Relaxed surfaces of CsTe2ZrSi9Ti4GaHf (Pmmm)

Miller indices refer to the conventional cell with roughly a = 3.6 Å, b = 3.6 Å, c = 52.5 Å. A slab's termination, or an adsorbate's site, needn't be the most stable one. Unless it was free, the lattice is the bulk crystal's, which may come from another functional.

A (111) slab (10 Cs, 10 Ga, 10 Hf, 90 Si, 20 Te, 40 Ti and 10 Zr atoms), relaxed in r2SCAN+rVV10 with the first 68 atoms held:
190
Lattice="5.0942 0 0 2.5454 52.6224 0 0 0 29.0212" pbc="T T F"
Ti 6.37 41.209 12.227
Si 2.55 17.044 12.331
Si 3.823 41.718 12.251
Ti 5.098 17.672 12.361
Si 3.823 45.9 12.454
Si 6.37 45.898 12.454
Hf 2.55 21.698 12.556
Te 5.098 23.191 12.628
Cs 2.55 26.003 12.765
Te 5.098 28.815 12.901
Hf 2.55 30.308 12.973
Si 1.278 6.106 13.076
Si 3.825 6.108 13.076
Ti 5.098 34.334 13.168
Si 2.55 34.962 13.199
Si 1.278 10.288 13.278
Ti 3.825 10.797 13.303
Si 2.55 39.101 13.399
Ga 5.098 39.102 13.4
Ti 1.278 14.896 13.502
Si 3.825 15.394 13.526
Si 2.55 43.246 13.6
Ti 5.098 43.86 13.63
Si 1.278 19.58 13.729
Si 3.825 19.59 13.729
Zr 2.55 47.934 13.828
Te 5.098 49.451 13.901
Cs 2.55 52.253 14.037
Te 2.552 2.432 14.173
Zr 5.099 3.949 14.246
Si 3.825 32.293 14.345
Si 6.372 32.302 14.345
Ti 2.552 8.023 14.443
Si 5.099 8.637 14.473
Si 3.825 36.489 14.548
Ti 6.372 36.987 14.572
Ga 2.552 12.781 14.674
Si 5.099 12.781 14.674
Ti 3.825 41.086 14.771
Si 6.372 41.595 14.795
Si 5.099 16.921 14.875
Ti 2.552 17.548 14.905
Si 3.825 45.775 14.998
Si 6.372 45.777 14.998
Hf 5.099 21.574 15.1
Te 2.552 23.067 15.173
Cs 5.099 25.88 15.309
Te 2.552 28.692 15.445
Hf 5.099 30.185 15.517
Si 1.279 5.984 15.62
Si 3.826 5.982 15.62
Ti 2.552 34.211 15.713
Si 5.099 34.838 15.743
Si 3.826 10.165 15.822
Ti 1.279 10.673 15.847
Ga 2.552 38.979 15.944
Si 5.099 38.978 15.944
Ti 3.826 14.773 16.046
Si 1.279 15.271 16.07
Si 5.099 43.123 16.144
Ti 2.552 43.737 16.174
Si 1.279 19.467 16.273
Si 3.826 19.457 16.273
Zr 5.099 47.811 16.372
Te 2.552 49.328 16.445
Cs 5.099 52.129 16.581
Te 5.101 2.308 16.717
Zr 2.554 3.825 16.79
Cs 2.561 52.527 7.565
Te 5.097 49.272 8.132
Si 1.345 10.49 8.189
Te 2.575 3.124 8.447
Ti 3.899 10.925 8.42
Si 3.78 15.618 8.438
Ga 5 39.249 8.387
Si 2.456 39.382 8.493
Si 2.544 43.492 8.507
Ti 1.217 15.211 8.603
Si 3.833 19.638 8.824
Si 1.287 19.655 8.815
Ti 5.091 43.99 8.757
Zr 2.547 48.039 8.874
Cs 5.109 26.178 9.162
Zr 5.122 4.279 9.297
Si 5.133 8.802 9.31
Si 5.074 13.036 9.348
Ga 2.53 13.019 9.442
Si 3.864 32.724 9.444
Si 6.412 32.701 9.436
Si 3.82 36.787 9.389
Ti 2.56 8.389 9.546
Si 5.103 17.369 9.537
Si 6.332 41.711 9.453
Ti 6.384 37.253 9.596
Ti 3.784 41.327 9.713
Te 2.557 23.209 9.791
Ti 2.554 17.694 9.906
Si 3.801 45.93 9.91
Si 6.385 45.929 9.892
Hf 5.103 21.692 10.022
Te 2.569 29.066 10.078
Si 5.153 34.975 10.334
Hf 5.122 30.563 10.448
Si 1.283 6.299 10.519
Si 3.858 6.291 10.494
Ti 2.603 34.578 10.684
Si 3.871 10.375 10.829
Ti 1.296 10.849 10.815
Cs 5.101 52.403 10.833
Ga 2.582 39.201 10.927
Si 5.119 39.216 10.894
Ti 3.793 15.049 11.011
Si 1.216 15.583 11.032
Si 5.126 43.278 11.097
Si 1.26 19.68 11.239
Si 3.827 19.671 11.245
Ti 2.537 43.918 11.158
Zr 5.093 48.043 11.233
Te 2.549 49.648 11.211
Te 5.11 2.48 11.485
Zr 2.564 4.088 11.651
Si 6.369 32.456 11.847
Ti 5.1 8.173 11.949
Si 3.839 32.456 11.855
Si 2.57 8.745 12.008
Ga 5.109 12.913 12.046
Si 6.333 36.531 12.004
Si 2.559 12.905 12.054
Ti 3.821 37.088 12.052
Ti 5.097 7.948 16.933
Si 3.829 32.187 16.906
Si 6.381 32.184 16.903
Si 2.508 8.62 16.968
Si 6.393 36.433 17.012
Ti 3.853 36.863 17.088
Si 2.542 12.643 17.192
Ga 5.088 12.656 17.173
Ti 6.349 41.011 17.255
Si 3.773 41.531 17.293
Si 2.591 16.718 17.366
Ti 5.099 17.379 17.369
Si 3.805 45.64 17.488
Si 6.377 45.631 17.481
Hf 2.553 21.436 17.677
Te 5.102 23.042 17.818
Si 1.269 5.926 18.079
Si 3.83 5.928 18.08
Te 5.102 28.464 18.083
Hf 2.553 30.091 18.108
Ti 5.084 34.156 18.178
Si 2.58 34.781 18.166
Ti 3.875 10.514 18.401
Cs 2.553 25.729 18.519
Si 1.314 10.131 18.647
Ti 1.251 14.649 18.56
Ga 5.111 38.877 18.578
Ti 5.108 43.523 18.619
Si 3.798 15.023 18.849
Si 1.265 19.256 18.815
Si 3.846 19.256 18.826
Si 2.554 38.862 18.778
Si 2.566 43.173 18.947
Zr 2.561 47.558 18.928
Ti 2.585 7.901 19.314
Te 5.107 49.069 19.313
Zr 5.088 3.917 19.376
Si 3.836 32.153 19.454
Si 6.355 32.158 19.458
Ti 6.391 36.65 19.477
Te 2.545 2.388 19.624
Si 5.086 8.297 19.63
Si 5.142 12.513 19.624
Ga 2.596 12.569 19.693
Si 3.849 36.308 19.699
Ti 3.788 40.953 19.684
Ti 2.56 17.219 19.764
Si 6.348 41.329 19.874
Si 6.392 45.346 19.883
Si 3.843 45.37 19.895
Si 5.107 16.683 19.962
Hf 5.103 21.257 19.961
Cs 2.552 52.002 20.137
Hf 5.099 30.042 20.383
Si 3.796 6.017 20.502
Si 1.244 6.085 20.501
Ti 2.581 34.137 20.54
Te 2.558 22.359 20.848
Si 5.122 34.654 20.827
Te 2.553 28.862 21.165
Cs 5.104 25.576 21.791

A (110) slab (10 Cs, 10 Ga, 10 Hf, 90 Si, 20 Te, 40 Ti and 10 Zr atoms), relaxed in r2SCAN+rVV10 with the first 76 atoms held:
190
Lattice="5.0942 0 0 0 52.5608 0 0 0 27.8419" pbc="T T F"
Si 1.276 6.424 12.011
Si 3.823 6.421 12.011
Si 3.823 10.609 12.011
Ti 1.276 11.118 12.011
Ti 3.823 15.222 12.011
Si 1.276 15.721 12.011
Si 1.276 19.921 12.011
Si 3.823 19.912 12.011
Si 1.276 32.639 12.011
Si 3.823 32.649 12.011
Si 1.276 36.84 12.011
Ti 3.823 37.339 12.011
Ti 1.276 41.443 12.011
Si 3.823 41.952 12.011
Si 1.276 46.137 12.011
Si 3.823 46.139 12.011
Cs 2.55 0 13.284
Te 0.003 2.805 13.284
Zr 2.55 4.323 13.284
Ti 0.003 8.402 13.284
Si 2.55 9.017 13.284
Ga 0.003 13.166 13.284
Si 2.55 13.167 13.284
Si 2.55 17.311 13.284
Ti 0.003 17.939 13.284
Hf 2.55 21.97 13.284
Te 0.003 23.465 13.284
Cs 2.55 26.28 13.284
Te 0.003 29.096 13.284
Hf 2.55 30.591 13.284
Ti 0.003 34.622 13.284
Si 2.55 35.25 13.284
Ga 0.003 39.395 13.284
Si 2.55 39.394 13.284
Si 2.55 43.544 13.284
Ti 0.003 44.158 13.284
Zr 2.55 48.237 13.284
Te 0.003 49.756 13.284
Si 1.278 6.421 14.558
Si 3.825 6.424 14.558
Si 1.278 10.609 14.558
Ti 3.825 11.118 14.558
Ti 1.278 15.222 14.558
Si 3.825 15.721 14.558
Si 1.278 19.912 14.558
Si 3.825 19.921 14.558
Si 1.278 32.649 14.558
Si 3.825 32.639 14.558
Si 3.825 36.84 14.558
Ti 1.278 37.339 14.558
Ti 3.825 41.443 14.558
Si 1.278 41.952 14.558
Si 1.278 46.139 14.558
Si 3.825 46.137 14.558
Cs 0.005 0 15.831
Te 2.552 2.805 15.831
Zr 0.005 4.323 15.831
Ti 2.552 8.402 15.831
Si 0.005 9.017 15.831
Si 0.005 13.167 15.831
Ga 2.552 13.166 15.831
Si 0.005 17.311 15.831
Ti 2.552 17.939 15.831
Hf 0.005 21.97 15.831
Te 2.552 23.465 15.831
Cs 0.005 26.28 15.831
Te 2.552 29.096 15.831
Hf 0.005 30.591 15.831
Ti 2.552 34.622 15.831
Si 0.005 35.25 15.831
Si 0.005 39.394 15.831
Ga 2.552 39.395 15.831
Si 0.005 43.544 15.831
Ti 2.552 44.158 15.831
Zr 0.005 48.237 15.831
Te 2.552 49.756 15.831
Cs 2.55 0 6.845
Cs 2.542 26.28 6.809
Te 0.006 3.253 7.537
Te 0.006 49.308 7.537
Te 5.091 23.028 7.581
Te 5.091 29.533 7.581
Si 2.554 9.006 8.189
Si 2.546 17.323 8.189
Si 2.546 35.238 8.189
Si 2.554 43.554 8.189
Zr 2.552 4.449 8.335
Ga 0.003 13.17 8.268
Si 2.549 13.166 8.341
Ga 0.003 39.391 8.268
Si 2.549 39.395 8.341
Zr 2.552 48.112 8.335
Ti 0.009 8.496 8.412
Ti 5.092 17.842 8.415
Hf 2.546 21.888 8.416
Hf 2.546 30.673 8.416
Ti 5.092 34.719 8.415
Ti 0.009 44.065 8.412
Si 1.252 10.731 9.22
Si 3.85 15.604 9.22
Si 3.85 36.957 9.22
Si 1.252 41.83 9.22
Si 1.296 6.508 9.454
Si 3.806 6.508 9.468
Ti 3.796 11.11 9.491
Ti 1.305 15.228 9.492
Si 1.291 19.833 9.462
Si 3.804 19.833 9.451
Si 1.291 32.728 9.462
Si 3.804 32.728 9.451
Ti 1.305 37.333 9.492
Ti 3.796 41.451 9.491
Si 1.296 46.053 9.454
Si 3.806 46.053 9.468
Cs 0.001 0 10.088
Cs 0.003 26.28 10.079
Te 2.549 2.731 10.592
Te 2.549 23.57 10.64
Te 2.549 28.991 10.64
Te 2.549 49.83 10.592
Zr 0 4.336 10.691
Hf 0.003 21.956 10.704
Hf 0.003 30.604 10.704
Zr 0 48.225 10.691
Ti 2.546 8.457 10.816
Si 0.04 9.105 10.784
Si 0.003 13.169 10.768
Ga 2.551 13.169 10.789
Si 5.059 17.229 10.786
Ti 2.552 17.888 10.815
Ti 2.552 34.672 10.815
Si 5.059 35.332 10.786
Si 0.003 39.392 10.768
Ga 2.551 39.392 10.789
Si 0.04 43.456 10.784
Ti 2.546 44.103 10.816
Si 1.282 6.453 17.045
Ti 1.25 11.075 17.036
Ti 3.856 15.258 17.035
Si 1.294 19.89 17.048
Si 3.822 19.881 17.043
Si 1.294 32.671 17.048
Si 3.822 32.68 17.043
Ti 3.856 37.302 17.035
Ti 1.25 41.486 17.036
Si 1.282 46.108 17.045
Si 3.806 6.443 17.05
Si 3.769 10.551 17.051
Si 1.338 15.787 17.053
Si 1.338 36.774 17.053
Si 3.769 42.009 17.051
Si 3.806 46.118 17.05
Ti 0.013 8.511 18.286
Ti 5.088 17.837 18.284
Ti 5.088 34.724 18.284
Ti 0.013 44.049 18.286
Zr 2.559 4.465 18.399
Ga 0.006 13.169 18.414
Hf 2.544 21.84 18.362
Hf 2.544 30.721 18.362
Ga 0.006 39.392 18.414
Zr 2.559 48.096 18.399
Si 2.564 8.846 18.64
Si 2.554 13.171 18.611
Si 2.538 17.497 18.64
Si 2.538 35.063 18.64
Si 2.554 39.39 18.611
Si 2.564 43.715 18.64
Te 0.012 2.946 18.711
Te 5.091 23.344 18.666
Te 5.091 29.217 18.666
Te 0.012 49.615 18.711
Cs 2.559 0 19.417
Cs 2.544 26.28 19.435
Si 1.294 6.629 19.459
Si 3.837 6.609 19.467
Ti 3.783 11.049 19.459
Ti 1.32 15.293 19.46
Si 1.266 19.745 19.468
Si 3.812 19.728 19.458
Si 1.266 32.816 19.468
Si 3.812 32.832 19.458
Ti 1.32 37.268 19.46
Ti 3.783 41.512 19.459
Si 1.294 45.932 19.459
Si 3.837 45.952 19.467
Si 1.251 10.66 19.643
Si 3.851 15.688 19.641
Si 3.851 36.873 19.641
Si 1.251 41.901 19.643
